Relaxed crystal structures

KBiTi2O6 (Amm2), relaxed in r2SCAN:
{"group": "Amm2", "cell": {"a": 7.777, "b": 5.549, "c": 5.715}, "sites": [["Bi", "2a", 0, 0, 0.07], ["K", "2b", 0.5, 0, -0.0075], ["Ti", "4c", 0.2579, 0, 0.5079], ["O", "2a", 0, 0, 0.4477], ["O", "2b", 0.5, 0, 0.4813], ["O", "8f", 0.2329, 0.2449, 0.2115]]}

YBiAl2O6 (Pmc21), relaxed in r2SCAN:
{"group": "Pmc2_1", "cell": {"a": 7.494, "b": 5.254, "c": 5.337}, "sites": [["Bi", "2a", 0, 0.7416, 0.05], ["Y", "2b", 0.5, 0.759, 0.971], ["Al", "4c", 0.2551, 0.7504, 0.5176], ["O", "2a", 0, 0.8166, 0.509], ["O", "2b", 0.5, 0.669, 0.5403], ["O", "4c", 0.2198, 0.4582, 0.3109], ["O", "4c", 0.2972, 0.0374, 0.733]]}

LaBiAl2O6 (Pmc21), relaxed in r2SCAN:
{"group": "Pmc2_1", "cell": {"a": 7.548, "b": 5.384, "c": 5.407}, "sites": [["La", "2a", 0, 0.2475, 0], ["Bi", "2b", 0.5, 0.2571, 0.0599], ["Al", "4c", 0.2489, 0.247, 0.5], ["O", "2a", 0, 0.2939, 0.4948], ["O", "2b", 0.5, 0.2086, 0.4724], ["O", "4c", 0.225, 0.0021, 0.7444], ["O", "4c", 0.2716, 0.4869, 0.2282]]}

CsLu2BiO6 (C2/m), relaxed in r2SCAN:
{"group": "C2/m", "cell": {"a": 5.786, "b": 10.057, "c": 7.498, "beta": 104.29}, "sites": [["Bi", "2a", 0, 0, 0], ["Lu", "4g", 0, 0.3325, 0], ["Cs", "2d", 0, 0.5, 0.5], ["O", "4i", 0.724, 0, 0.145], ["O", "8j", 0.2074, 0.1584, 0.1455]]}

LaBiAl2O6 (Pc), relaxed in r2SCAN:
{"group": "Pc", "cell": {"a": 5.354, "b": 5.359, "c": 7.64, "beta": 89.88}, "sites": [["Bi", "2a", 0.055, 0.012, 0.015], ["La", "2a", 0.5276, 0.5019, -0.0214], ["Al", "2a", 0.5287, 0.0001, 0.2308], ["Al", "2a", 0.0164, 0.5034, 0.2303], ["O", "2a", 0.4991, 0.0316, -0.0234], ["O", "2a", 1.0233, 0.4598, -0.0236], ["O", "2a", 0.2875, 0.7311, 0.2046], ["O", "2a", 0.7846, 0.768, 0.2065], ["O", "2a", 0.7403, 0.2778, 0.2365], ["O", "2a", 0.2425, 0.2263, 0.2379]]}

KBiTi2O6 (Imm2), relaxed in r2SCAN:
{"group": "Imm2", "cell": {"a": 7.056, "b": 7.388, "c": 10.671}, "sites": [["Ti", "4d", 0, 0.2396, 0], ["Ti", "4c", 0.2436, 0, 0.238], ["Bi", "4d", 0, 0.2147, 0.4825], ["K", "4c", 0.2469, 0, 0.7397], ["O", "2a", 0, 0, 0.9361], ["O", "2b", 0, 0.5, 0.0314], ["O", "2a", 0, 0, 0.3337], ["O", "2b", 0, 0.5, 0.7275], ["O", "8e", 0.1917, 0.1847, 0.1277], ["O", "8e", 0.2345, 0.2841, 0.8866]]}
